Relaxed point defects in Zn2PdO4 (P4122)

Each is one defect in a periodic cell, named by the atoms that it adds and removes. Nearby atoms may have rearranged, and its site needn't be the most stable one. Unless it was free, the lattice is the bulk crystal's, which may come from another functional.

One interstitial Zn atom (O64Pd16Zn33, charge +2), loosely relaxed in r2SCAN:
113
Lattice="6.0241 6.0241 -8.4371 6.0241 -6.0241 -8.4371 -6.0241 6.0241 -8.4371" pbc="T T T"
Zn 4.618 6.018 -23.189
O 4.508 3.14 -21.181
Zn 6.164 4.523 -21.183
Pd 3.026 4.52 -21.07
O 7.665 3.064 -20.998
O 4.495 5.892 -20.892
O 6.302 4.46 -19.136
Pd 1.5 3.011 -18.972
Pd 7.583 2.973 -18.989
O 2.907 4.514 -19.047
O 6.166 1.567 -18.934
Zn 4.774 5.499 -18.865
O 2.89 7.565 -18.874
O 2.895 1.54 -18.842
O 8.936 1.494 -18.842
O 7.588 2.879 -16.981
Zn 3.361 4.426 -17.042
O 4.43 6.093 -16.997
O 1.559 0.115 -16.88
O 7.604 0.095 -16.888
Zn 6.044 1.425 -16.87
O 1.654 3.002 -16.945
O 1.661 6.029 -16.901
Pd 3.02 7.515 -16.877
O 1.55 8.89 -16.944
O 4.454 0.097 -16.818
O 10.472 0.086 -16.825
Zn -0.007 1.396 -16.84
Pd 3.021 1.459 -16.837
Pd 9.043 1.465 -16.847
Zn 0.006 7.422 -16.844
O 4.467 2.865 -16.714
Zn 7.494 4.501 -15.835
Zn 1.319 4.536 -15.609
O 3.172 7.509 -14.882
O 3.146 1.501 -14.836
O 9.164 1.505 -14.834
O -0.135 1.585 -14.765
O 5.925 1.568 -14.786
O -0.106 7.581 -14.796
Pd -1.483 9.035 -14.751
O 3.16 -1.574 -14.663
Zn 4.635 -0.022 -14.748
Pd 4.535 2.973 -14.716
O 3.117 4.465 -14.685
O 5.875 4.453 -14.716
Zn -1.506 6.057 -14.719
O -0.107 10.479 -14.73
O 9.187 -1.527 -14.62
O -0.241 4.484 -14.631
Zn 4.642 6.045 -14.641
Zn 1.521 1.504 -13.699
Zn 7.539 1.515 -13.688
Zn 1.537 7.501 -13.723
O -1.581 3.207 -12.76
Pd 3.074 -1.526 -12.662
Zn 6.041 -1.443 -12.659
O 4.489 -0.125 -12.683
O 4.476 3.123 -12.726
O -1.63 5.953 -12.653
O 1.65 -0.128 -12.648
O 7.61 -0.125 -12.617
Pd 2.996 4.512 -12.639
Zn 6.013 4.581 -12.618
Zn -0.045 4.66 -12.585
O 1.567 5.892 -12.615
O 4.437 5.895 -12.627
O 7.584 -2.904 -12.539
O 1.519 3.124 -12.547
O 7.554 3.128 -12.521
Zn 4.525 1.498 -11.597
Zn -1.533 1.726 -11.611
Zn -1.504 7.57 -11.552
O 2.981 -1.607 -10.661
O 2.872 4.447 -10.65
O 6.145 -1.583 -10.575
Zn 1.596 -0.021 -10.573
Zn 7.377 0.021 -10.582
O 0.104 4.42 -10.559
O -3.146 4.484 -10.631
O 6.146 -4.428 -10.454
O 0.086 1.508 -10.505
O 6.131 1.577 -10.463
Pd 1.487 2.984 -10.542
Pd 7.508 3.016 -10.518
O 6.137 4.449 -10.544
Zn 1.414 6.002 -10.522
O 2.916 1.543 -10.433
Zn -1.527 4.512 -9.476
Zn 4.498 4.491 -9.478
Zn 4.538 -1.537 -9.449
O 1.587 0.103 -8.486
O 1.568 2.893 -8.538
O 4.461 0.1 -8.376
Zn 0.06 1.442 -8.407
Pd 3.026 1.489 -8.43
O 4.493 -3.157 -8.297
O -1.538 2.871 -8.342
O 4.485 2.887 -8.313
Zn -4.484 4.504 -7.374
Zn 1.539 4.501 -7.365
O -0.097 1.547 -6.381
O 3.122 1.565 -6.426
Pd 4.477 -3.013 -6.304
Pd -1.474 2.987 -6.335
O -0.097 4.421 -6.293
O 3.069 -1.548 -6.206
Zn 1.521 1.505 -5.259
O -1.496 3.092 -4.333
Pd 2.967 -1.46 -4.201
O 1.528 -0.098 -4.157
Zn -1.503 1.514 -3.124
Zn 1.415 0.004 -2.087

One interstitial Zn atom (O64Pd16Zn33, charge +1, atomic moments summing to 0.9 μB), loosely relaxed in r2SCAN:
113
Lattice="6.0241 6.0241 -8.4371 6.0241 -6.0241 -8.4371 -6.0241 6.0241 -8.4371" pbc="T T T"
Zn 4.617 6.02 -23.185
O 4.508 3.149 -21.201
Zn 6.153 4.539 -21.184
Pd 3.031 4.528 -21.109
O 7.658 3.073 -21
O 4.547 5.933 -20.882
O 6.298 4.465 -19.133
Pd 7.576 2.979 -18.991
O 2.909 4.493 -19.041
Pd 1.488 9.034 -18.956
O 6.156 1.572 -18.942
Zn 4.741 5.48 -18.877
O 2.896 7.563 -18.876
O 2.879 1.53 -18.819
O 8.931 1.5 -18.842
Zn 3.324 4.412 -17.052
O 7.582 2.885 -16.982
O 4.423 6.082 -16.991
O 1.557 0.112 -16.864
O 7.601 0.106 -16.892
Zn 6.037 1.428 -16.877
O 1.656 2.99 -16.87
O 1.657 6.028 -16.897
Pd 3.019 7.511 -16.879
O 1.549 8.888 -16.946
O 4.463 0.09 -16.814
O 10.474 0.097 -16.82
Zn 0 1.411 -16.829
Pd 3.021 1.456 -16.817
Pd 9.043 1.474 -16.846
Zn 0.012 7.411 -16.85
O 4.467 2.863 -16.71
Zn 7.498 4.504 -15.836
Zn 1.317 4.523 -15.594
O 3.165 7.512 -14.882
O 3.158 1.497 -14.816
O 9.163 1.515 -14.833
O -0.138 1.592 -14.755
O 5.932 1.564 -14.787
O -0.101 7.577 -14.798
Pd -1.481 9.036 -14.766
O 3.166 -1.575 -14.663
O 9.203 -1.524 -14.694
Zn 4.649 -0.027 -14.744
Pd 4.543 2.972 -14.716
O 5.886 4.448 -14.716
O 3.125 4.464 -14.697
Zn 4.632 6.029 -14.668
Zn -1.505 6.067 -14.709
O -0.103 10.479 -14.736
O -0.245 4.496 -14.617
Zn 1.521 1.512 -13.693
Zn 7.54 1.516 -13.685
Zn 1.535 7.507 -13.721
O -1.578 3.219 -12.751
Pd 3.078 -1.527 -12.661
Zn 6.063 -1.47 -12.661
O 1.654 -0.127 -12.652
O 4.504 -0.137 -12.68
O 4.484 3.125 -12.724
O 7.578 -2.916 -12.554
O 7.614 -0.122 -12.632
Pd 3.004 4.518 -12.64
Zn 6.012 4.588 -12.618
Zn -0.041 4.668 -12.576
O 1.571 5.9 -12.614
O 4.442 5.903 -12.646
O -1.631 5.964 -12.64
O 1.522 3.13 -12.546
O 7.556 3.132 -12.521
Zn 4.533 1.494 -11.602
Zn -1.519 1.726 -11.614
Zn -1.533 7.596 -11.544
O 2.974 -1.602 -10.661
O 6.13 -1.589 -10.573
Zn 1.582 -0.011 -10.582
Zn 7.396 -0.008 -10.593
O 0.105 4.424 -10.552
O -3.149 4.487 -10.625
O 2.88 4.463 -10.64
Pd 7.495 -3.035 -10.52
O 0.09 1.508 -10.504
O 6.144 1.561 -10.471
Pd 1.492 2.988 -10.538
O 6.135 4.443 -10.544
Zn 1.419 6.006 -10.523
O 6.104 -4.467 -10.434
O 2.922 1.541 -10.438
Zn 4.534 -1.533 -9.454
Zn -1.526 4.513 -9.475
Zn 4.496 4.504 -9.476
O 1.591 0.101 -8.489
O 1.569 2.889 -8.535
O 4.463 0.097 -8.374
Zn 0.056 1.434 -8.419
Pd 3.029 1.487 -8.433
O 4.489 -3.146 -8.289
O -1.539 2.868 -8.346
O 4.493 2.882 -8.329
Zn -4.48 4.499 -7.371
Zn 1.541 4.504 -7.379
O -0.104 1.532 -6.395
O 3.12 1.566 -6.433
Pd 4.478 -3.005 -6.295
Pd -1.472 2.98 -6.337
O -0.093 4.413 -6.303
O 3.069 -1.539 -6.2
Zn 1.511 1.516 -5.256
O -1.499 3.084 -4.335
Pd 2.967 -1.452 -4.193
O 1.526 -0.096 -4.154
Zn -1.507 1.506 -3.126
Zn 1.402 0.007 -2.077

One interstitial Pd atom (O64Pd17Zn32, charge +4), loosely relaxed in r2SCAN:
113
Lattice="6.0241 6.0241 -8.4371 6.0241 -6.0241 -8.4371 -6.0241 6.0241 -8.4371" pbc="T T T"
Zn 4.583 6.037 -23.209
O 4.485 3.126 -21.218
Zn 6.05 4.597 -21.198
O 4.447 5.905 -21.153
O 7.575 3.101 -21.055
Zn 4.509 7.52 -20.05
Pd 7.501 2.993 -19.06
O 2.92 4.485 -19.114
O 6.178 4.454 -19.149
Pd 1.527 3.024 -19.008
Pd 1.503 9.044 -18.973
O 8.894 1.531 -18.892
O 2.897 1.554 -18.86
O 6.114 1.571 -18.914
O 2.893 7.564 -18.883
Zn 4.629 4.443 -18.099
O 7.63 2.981 -17.023
O 1.526 3.112 -17
O 1.441 6.013 -17.018
O 1.595 8.932 -16.975
O 1.614 0.11 -16.891
O 4.43 0.145 -16.851
O 7.622 0.147 -16.895
O 10.439 0.112 -16.865
Zn 0.005 1.283 -16.879
Zn 6.027 1.465 -16.874
Pd 9.039 1.505 -16.903
Pd 3 7.5 -16.879
Zn 0.003 7.607 -16.874
Pd 3.014 1.504 -16.847
O 4.329 5.976 -16.806
O 4.43 2.973 -16.724
Zn 2.673 4.654 -16.329
Zn 7.415 4.444 -15.64
O 3.156 1.53 -14.857
O -0.121 1.607 -14.879
O 9.158 1.553 -14.891
O 3.141 7.522 -14.878
Zn 4.635 -0.001 -14.763
O 5.938 1.571 -14.833
O -0.165 4.48 -14.843
O -0.098 7.62 -14.832
O -0.134 10.486 -14.791
O 9.157 -1.547 -14.674
Pd 4.549 2.991 -14.688
O 5.868 4.453 -14.594
Zn -1.435 6.116 -14.604
Zn 4.632 6.062 -14.591
O 3.212 4.465 -14.548
Zn 1.503 1.56 -13.771
Zn 7.551 1.525 -13.728
Zn 1.524 7.484 -13.723
O 4.515 -2.907 -12.796
O -1.528 3.123 -12.758
Pd 3.031 -1.515 -12.729
Zn 6.026 -1.46 -12.7
Pd 9.044 -1.505 -12.681
O 1.599 -0.116 -12.744
O 4.483 -0.149 -12.71
O 7.583 -0.143 -12.68
O 4.475 3.101 -12.692
O 7.559 -2.901 -12.557
Pd -3.015 4.517 -12.635
Pd 2.994 4.509 -12.583
Zn -0.001 4.563 -12.609
O -1.556 5.881 -12.635
O 1.543 5.875 -12.602
O 4.424 5.909 -12.568
O 1.51 3.117 -12.515
O 7.568 3.125 -12.534
Zn 5.998 4.598 -12.549
Zn 4.504 1.458 -11.586
Zn -1.519 7.548 -11.586
O 2.816 -1.558 -10.763
Zn 1.393 0.038 -10.723
Zn 7.465 0.091 -10.71
O -3.127 4.474 -10.643
O 2.841 4.451 -10.604
O 6.192 -1.546 -10.476
O 0.084 1.527 -10.456
O 6.127 1.594 -10.481
Pd 1.477 2.971 -10.51
O 0.113 4.42 -10.51
O 6.163 4.463 -10.521
Zn 1.392 6.023 -10.547
O 6.152 -4.419 -10.441
O 2.883 1.497 -10.435
Zn -1.541 4.498 -9.485
Zn 4.492 4.508 -9.516
Zn 3.336 -1.371 -8.971
O 1.701 -0.05 -8.503
O 1.556 2.81 -8.514
Pd 6.022 -1.503 -8.441
Zn 0 1.269 -8.438
Pd 3.027 1.476 -8.434
O -1.555 2.812 -8.36
O 4.499 -2.911 -8.316
O 4.583 -0.009 -8.299
O 4.433 2.907 -8.34
Zn -4.489 4.507 -7.36
Zn 1.543 4.497 -7.389
O -0.082 1.526 -6.418
O 3.135 1.54 -6.431
Pd -1.475 2.972 -6.363
O -0.11 4.42 -6.363
Pd 4.503 -3 -6.308
Pd 4.524 3.021 -6.341
O -2.84 4.451 -6.271
O 3.107 -1.541 -6.203
Zn 1.52 1.496 -5.265
O 1.581 -0.122 -4.165
Zn -1.501 1.559 -3.104
Zn 1.453 0.012 -2.11

One interstitial Pd atom (O64Pd17Zn32, charge +2), loosely relaxed in r2SCAN:
113
Lattice="6.0241 6.0241 -8.4371 6.0241 -6.0241 -8.4371 -6.0241 6.0241 -8.4371" pbc="T T T"
Zn 4.617 6.024 -23.209
Zn 6.143 4.59 -21.251
O 4.483 3.153 -21.22
O 4.474 5.866 -21.109
O 7.647 3.096 -21.022
Zn 4.499 7.534 -20.04
O 2.835 4.534 -19.273
O 6.364 4.492 -19.174
Pd 7.604 2.99 -19.019
O 8.936 1.509 -18.863
O 2.894 1.577 -18.874
O 6.139 1.619 -18.946
O 2.874 7.544 -18.878
Zn 4.644 4.616 -18.733
O 7.578 2.899 -17.008
O 1.657 3.06 -16.981
O 1.543 8.883 -16.954
O 7.59 0.125 -16.903
O 1.578 0.159 -16.893
Zn 6.047 1.436 -16.887
Pd 3.023 1.509 -16.867
Pd 9.036 1.49 -16.867
Pd 3.098 4.551 -16.894
O 1.676 6.016 -16.885
O 4.42 6.075 -16.875
Pd 3.023 7.526 -16.876
O 4.449 0.15 -16.849
O 10.473 0.114 -16.835
Zn -0.008 7.424 -16.85
O 4.43 3.007 -16.733
Zn 7.489 4.501 -15.828
Zn 1.337 4.452 -15.276
O 9.141 1.506 -14.869
O 3.133 1.56 -14.862
O 3.159 7.54 -14.873
Zn 4.615 0.012 -14.774
O -0.114 1.617 -14.796
O 5.904 1.614 -14.842
O -0.095 7.554 -14.799
Pd -1.473 9.023 -14.795
O -0.096 10.466 -14.8
O 3.16 -1.546 -14.688
Pd 4.535 3.02 -14.697
O 5.891 4.474 -14.682
Zn -1.524 6.057 -14.709
O -0.313 4.479 -14.566
Zn 4.642 6.068 -14.626
O 3.121 4.505 -14.502
Zn 1.521 1.536 -13.695
Zn 7.521 1.558 -13.737
Zn 1.535 7.502 -13.707
O 4.513 -2.906 -12.785
Pd 9.003 -1.495 -12.787
Pd 3.063 -1.502 -12.683
Zn 6.018 -1.423 -12.707
O 1.64 -0.103 -12.669
O 4.472 -0.096 -12.714
O 7.573 -0.104 -12.727
O -1.617 3.114 -12.723
O 4.495 3.127 -12.7
O 7.528 -2.908 -12.6
Zn 6.016 4.605 -12.596
O -1.634 5.924 -12.64
O 1.55 5.886 -12.592
O 4.452 5.917 -12.595
O 1.528 3.146 -12.519
O 7.534 3.127 -12.518
Pd 3.013 4.529 -12.541
Zn -0.085 4.612 -12.52
Zn 4.513 1.498 -11.589
Zn -1.519 7.559 -11.607
O 2.981 -1.58 -10.686
Zn 7.388 0.051 -10.683
Pd 7.501 -2.993 -10.597
O 6.139 -1.553 -10.621
Zn 1.548 0.037 -10.597
O -3.158 4.481 -10.618
O 0.103 1.528 -10.508
O 6.129 1.566 -10.46
Pd 1.48 2.998 -10.513
Pd 7.506 3.007 -10.516
O 0.098 4.436 -10.516
O 2.854 4.467 -10.539
O 6.147 4.457 -10.524
Zn 1.403 6.025 -10.524
O 6.142 -4.411 -10.448
O 2.908 1.552 -10.433
Zn 4.545 -1.524 -9.47
Zn -1.545 4.518 -9.471
Zn 4.504 4.499 -9.458
O 1.585 0.09 -8.49
O 1.542 2.859 -8.528
Zn 5.996 -4.62 -8.416
O 4.461 0.092 -8.375
Zn 0.029 1.394 -8.447
Pd 3.02 1.477 -8.435
O 4.484 -3.13 -8.295
O -1.546 2.874 -8.349
O 4.493 2.862 -8.341
Zn -4.47 4.517 -7.407
Zn 1.517 4.501 -7.421
O -0.104 1.563 -6.405
O 3.126 1.552 -6.435
Pd 4.446 -3.032 -6.285
Pd -1.479 3.006 -6.35
O -0.118 4.452 -6.343
O 3.174 4.465 -6.341
O 3.047 -1.572 -6.184
Zn 1.512 1.49 -5.288
Pd 2.963 -1.493 -4.186
O 1.548 -0.094 -4.152
Zn -1.499 1.546 -3.132
Zn 1.419 0.018 -2.093

One interstitial Pd atom (O64Pd17Zn32, charge +3, atomic moments summing to 1 μB), loosely relaxed in r2SCAN:
113
Lattice="6.0241 6.0241 -8.4371 6.0241 -6.0241 -8.4371 -6.0241 6.0241 -8.4371" pbc="T T T"
Zn 4.617 6.021 -23.195
O 4.499 3.143 -21.204
Zn 6.161 4.527 -21.209
O 7.66 3.067 -21.011
O 4.487 5.877 -20.92
O 6.306 4.46 -19.158
O 2.844 4.547 -19.113
Pd 7.578 2.974 -19.003
O 8.928 1.498 -18.852
O 2.883 1.554 -18.857
O 6.148 1.579 -18.937
Zn 4.721 5.37 -18.881
O 2.881 7.555 -18.885
O 7.575 2.885 -16.993
Pd 3.177 4.498 -16.958
O 4.451 6.081 -17.008
O 1.563 0.135 -16.885
O 7.597 0.101 -16.904
Zn 6.051 1.426 -16.884
Pd 3.024 1.465 -16.854
Pd 9.032 1.472 -16.86
O 1.68 3.046 -16.943
O 1.725 5.969 -16.921
Pd 3.031 7.525 -16.892
O 1.548 8.87 -16.946
O 4.454 0.121 -16.836
O 10.455 0.086 -16.832
O 4.452 2.931 -16.739
Zn 7.477 4.504 -15.841
Zn 1.287 4.451 -15.386
O 3.141 1.522 -14.853
O 3.176 7.506 -14.891
Zn 4.621 -0.012 -14.76
O 9.153 1.491 -14.849
O -0.134 1.605 -14.788
O 5.916 1.585 -14.824
O -0.102 7.571 -14.818
Pd -1.483 9.032 -14.773
O -0.111 10.48 -14.756
O 9.19 -1.535 -14.671
Pd 4.538 2.988 -14.719
O 3.117 4.483 -14.652
O 5.87 4.466 -14.706
O -0.325 4.498 -14.597
Zn 4.662 6.07 -14.603
Zn 1.518 1.503 -13.699
Zn 7.531 1.528 -13.711
Zn 1.537 7.503 -13.73
O -1.611 3.181 -12.752
Pd 3.067 -1.522 -12.675
Pd 9.036 -1.506 -12.684
Zn 6.022 -1.441 -12.686
O 1.641 -0.127 -12.661
O 4.478 -0.116 -12.701
O 7.592 -0.127 -12.671
O 4.477 3.122 -12.727
O 7.559 -2.907 -12.559
O 1.511 3.134 -12.555
Pd 2.994 4.521 -12.613
Zn 6.008 4.579 -12.606
Zn -0.089 4.656 -12.553
O 1.549 5.883 -12.624
O 4.436 5.9 -12.604
O -1.655 5.954 -12.65
O 7.538 3.122 -12.519
Zn 4.504 1.495 -11.603
Zn -1.53 1.681 -11.611
Zn -1.519 7.577 -11.567
O 2.972 -1.604 -10.677
Zn 7.345 0.044 -10.654
Pd 7.498 -3.01 -10.565
O 6.127 -1.576 -10.6
Zn 1.573 -0.015 -10.587
O 0.099 4.426 -10.55
O -3.157 4.481 -10.628
O 2.858 4.451 -10.632
O 0.087 1.513 -10.504
O 6.119 1.578 -10.459
Pd 1.475 2.986 -10.546
Pd 7.505 3.012 -10.52
O 6.139 4.449 -10.534
Zn 1.406 6.016 -10.536
O 6.136 -4.425 -10.443
O 2.903 1.544 -10.441
Zn 4.526 -1.532 -9.459
Zn -1.535 4.518 -9.485
Zn 4.49 4.495 -9.488
O 1.584 0.099 -8.497
O 1.561 2.889 -8.546
Zn 5.984 -4.651 -8.415
O 4.461 0.102 -8.384
Zn 0.071 1.448 -8.421
Zn 5.994 1.43 -8.424
Pd 3.019 1.487 -8.44
O -1.543 2.872 -8.352
O 4.483 -3.151 -8.298
O 4.473 2.89 -8.331
Zn -4.485 4.508 -7.385
Zn 1.531 4.506 -7.388
O -0.095 1.559 -6.401
O 3.115 1.57 -6.438
Pd 4.443 -3.022 -6.301
Zn 4.482 0.047 -6.279
Pd -1.478 2.993 -6.347
O -0.108 4.432 -6.32
O 3.039 -1.559 -6.199
O -2.867 4.455 -6.242
Zn 1.52 1.497 -5.268
O -1.504 3.095 -4.348
Pd 2.949 -1.468 -4.198
O 1.519 -0.096 -4.156
Zn -1.512 1.532 -3.125
Zn 1.415 0.007 -2.094

One interstitial Pd atom (O64Pd17Zn32, charge +1, atomic moments summing to 1 μB), loosely relaxed in r2SCAN:
113
Lattice="6.0241 6.0241 -8.4371 6.0241 -6.0241 -8.4371 -6.0241 6.0241 -8.4371" pbc="T T T"
Zn 4.632 6.035 -23.185
O 4.481 3.15 -21.245
Zn 6.129 4.52 -21.204
O 7.647 3.057 -21.01
O 4.51 5.885 -20.991
O 2.835 4.529 -19.283
O 6.296 4.467 -19.147
Pd 7.567 2.978 -19
O 6.123 1.596 -18.933
O 2.894 7.595 -18.933
O 8.919 1.51 -18.841
O 2.874 1.567 -18.821
Zn 4.615 5.15 -18.829
O 7.564 2.898 -16.987
O 1.69 6.059 -17.035
O 4.408 6.077 -17.035
O 1.552 8.896 -16.975
O 1.565 0.146 -16.866
O 7.583 0.134 -16.876
Zn 6.019 1.454 -16.885
Pd 3.042 4.543 -16.898
Zn 0.028 7.384 -16.87
Pd 3.023 7.534 -16.943
O 4.455 0.139 -16.839
O 10.475 0.122 -16.812
Pd 3.014 1.499 -16.822
Pd 9.035 1.49 -16.846
O 1.663 3.001 -16.769
O 4.389 3.004 -16.683
Zn 7.478 4.511 -15.828
Zn 1.364 3.895 -15.076
O 3.156 7.507 -14.923
Zn 4.627 -0.001 -14.771
O 3.14 1.541 -14.805
O 9.16 1.519 -14.843
O -0.101 1.644 -14.76
O 5.911 1.608 -14.833
O -0.075 7.564 -14.821
Pd -1.464 9.024 -14.811
O -0.095 10.477 -14.771
Pd 4.536 3.012 -14.679
O 5.87 4.492 -14.694
Zn -1.482 6.07 -14.729
O -0.276 4.501 -14.572
Zn 4.603 6.061 -14.622
O 3.124 4.468 -14.485
Zn 7.523 1.564 -13.729
Zn 1.547 7.467 -13.725
Zn 1.536 1.462 -13.635
O 7.568 -2.853 -12.793
Pd 9.01 -1.491 -12.791
Pd 3.065 -1.537 -12.679
Zn 6.035 -1.469 -12.72
O 4.47 -0.126 -12.718
O 7.575 -0.099 -12.744
O 4.515 3.127 -12.673
O -1.601 3.187 -12.725
O 1.631 -0.159 -12.642
Zn 6.017 4.626 -12.598
O 1.57 5.891 -12.56
O 4.443 5.919 -12.593
O -1.639 5.977 -12.645
O 1.533 3.136 -12.533
O 7.542 3.159 -12.539
Pd 3.026 4.523 -12.52
Zn -0.081 4.687 -12.514
Zn 4.524 1.473 -11.596
Zn -1.5 1.616 -11.632
Zn -1.561 7.615 -11.56
O 2.966 -1.608 -10.677
O 6.093 -1.562 -10.661
Zn 7.372 0.019 -10.701
Pd 7.469 -3.012 -10.617
Zn 1.548 -0.015 -10.575
O -3.16 4.511 -10.629
O 0.111 1.518 -10.519
O 2.903 1.536 -10.453
O 6.142 1.578 -10.488
Pd 1.484 2.992 -10.517
Pd 7.507 3.03 -10.538
O 0.1 4.429 -10.521
O 2.853 4.466 -10.515
O 6.146 4.475 -10.526
Zn 1.399 6.022 -10.489
O 6.092 -4.451 -10.437
Zn 4.555 -1.539 -9.485
Zn -1.546 4.534 -9.47
Zn 4.513 4.509 -9.442
O 1.587 0.095 -8.49
Zn 0.039 1.416 -8.451
Pd 3.036 1.473 -8.453
O 1.56 2.865 -8.533
Zn 6.001 -4.601 -8.426
O 4.47 0.087 -8.399
O -1.532 2.882 -8.369
O 4.519 2.851 -8.36
O 4.481 -3.126 -8.28
Zn -4.479 4.51 -7.4
Zn 1.527 4.503 -7.403
O 3.148 1.545 -6.467
O -0.127 1.532 -6.435
Pd -1.489 2.987 -6.373
O -0.135 4.439 -6.37
O 3.206 4.487 -6.363
Pd 4.455 -2.997 -6.275
O 3.056 -1.539 -6.196
O -2.872 4.455 -6.247
Zn 1.518 1.509 -5.335
O -1.518 3.083 -4.367
Pd 2.963 -1.444 -4.194
O 1.539 -0.065 -4.172
Zn -1.515 1.541 -3.113
Zn 1.414 0.049 -2.09

O in place of one Zn atom (O65Pd16Zn31, charge +2), loosely relaxed in r2SCAN:
112
Lattice="6.0241 6.0241 -8.4371 6.0241 -6.0241 -8.4371 -6.0241 6.0241 -8.4371" pbc="T T T"
O 5.875 4.51 -23.183
Zn 4.642 6.096 -23.075
O 4.467 3.138 -21.194
Zn 6.007 4.607 -21.066
O 4.418 5.905 -21.057
O 7.539 3.149 -20.976
O 2.841 4.404 -19.071
Pd 7.469 3.044 -18.976
O 6.097 4.477 -18.991
Pd 1.527 9.01 -18.994
O 2.872 1.522 -18.853
O 6.111 1.589 -18.935
O 8.86 1.599 -18.904
Pd 1.463 2.985 -18.907
O 2.893 7.534 -18.861
Zn 4.477 4.49 -17.89
O 10.629 0.327 -17.253
O 7.53 2.895 -16.956
O 1.543 8.914 -16.98
O 7.674 0.12 -16.935
Zn 6.037 1.395 -16.857
Pd 9.043 1.583 -16.919
O 1.646 2.911 -16.942
O 1.574 6.137 -16.901
Zn 0.015 7.464 -16.856
Pd 3.013 7.512 -16.86
O 4.476 0.105 -16.819
Pd 3.002 1.464 -16.846
O 4.445 6.134 -16.835
O 4.469 2.868 -16.75
Zn 1.531 4.507 -15.813
Zn 1.51 10.515 -15.783
O 9.205 1.524 -14.915
O 3.129 7.571 -14.854
O 3.15 1.528 -14.848
O 5.93 1.56 -14.79
Pd -1.455 3.018 -14.805
Pd 4.546 3 -14.753
Zn -1.417 6.047 -14.752
Zn 4.604 6.014 -14.772
O -0.122 7.634 -14.796
Pd -1.503 9.07 -14.755
Zn 4.619 -0.013 -14.747
O -0.133 1.59 -14.718
O 5.923 4.443 -14.731
O -0.102 4.47 -14.741
O 3.148 4.468 -14.654
O 3.133 -1.553 -14.641
O 9.174 -1.482 -14.649
Zn 1.531 1.524 -13.713
Zn 7.571 1.493 -13.723
Zn 1.503 7.547 -13.703
O -1.518 3.124 -12.791
O 4.472 -2.894 -12.747
O 4.45 -0.129 -12.677
O 4.498 3.134 -12.748
Pd -2.977 4.519 -12.665
Pd 3.022 4.525 -12.66
Zn 0.02 4.602 -12.665
Zn 6.074 4.591 -12.687
O -1.557 5.913 -12.69
O 4.474 5.89 -12.701
Pd 2.998 -1.488 -12.644
Pd 9.008 -1.506 -12.635
Zn 6.024 -1.437 -12.638
O 1.564 -0.105 -12.617
O 7.588 -0.117 -12.599
O 7.616 3.105 -12.561
O 1.594 5.918 -12.617
O 7.532 -2.922 -12.507
O 1.558 3.135 -12.547
Zn 4.33 7.518 -11.701
Zn -1.518 1.545 -11.579
Zn 4.505 1.503 -11.614
Zn -1.53 7.54 -11.602
O -3.064 4.418 -10.665
O 2.901 4.49 -10.654
O 6.125 -1.587 -10.551
O 2.858 -1.517 -10.644
O 0.122 4.461 -10.586
O 6.208 4.454 -10.62
Zn 1.398 6.039 -10.555
Zn 1.409 0.018 -10.543
Zn 7.417 -0.001 -10.533
O 0.113 1.597 -10.496
O 6.125 1.592 -10.498
Pd 1.497 3.024 -10.543
Zn -4.47 5.95 -10.528
O 6.015 -4.54 -10.427
O 2.898 1.56 -10.431
Zn 4.565 4.288 -9.685
Zn 4.485 -1.429 -9.508
Zn -1.484 4.502 -9.463
O 5.736 -4.899 -8.95
O 1.579 0.133 -8.46
O 1.542 2.915 -8.538
O -4.283 6.025 -8.498
O 4.458 0.161 -8.39
Zn 0.003 1.433 -8.424
Pd 3.006 1.517 -8.428
O 4.362 -2.977 -8.316
O -1.537 2.885 -8.315
O 4.475 2.923 -8.323
Zn 1.531 -1.492 -7.37
Zn 1.523 4.528 -7.376
O -0.115 1.564 -6.353
O 3.132 1.571 -6.423
Pd -1.491 3.008 -6.318
O -0.101 4.442 -6.278
O 3.156 -1.539 -6.227
Zn 1.518 1.513 -5.268
O 1.605 -0.11 -4.159
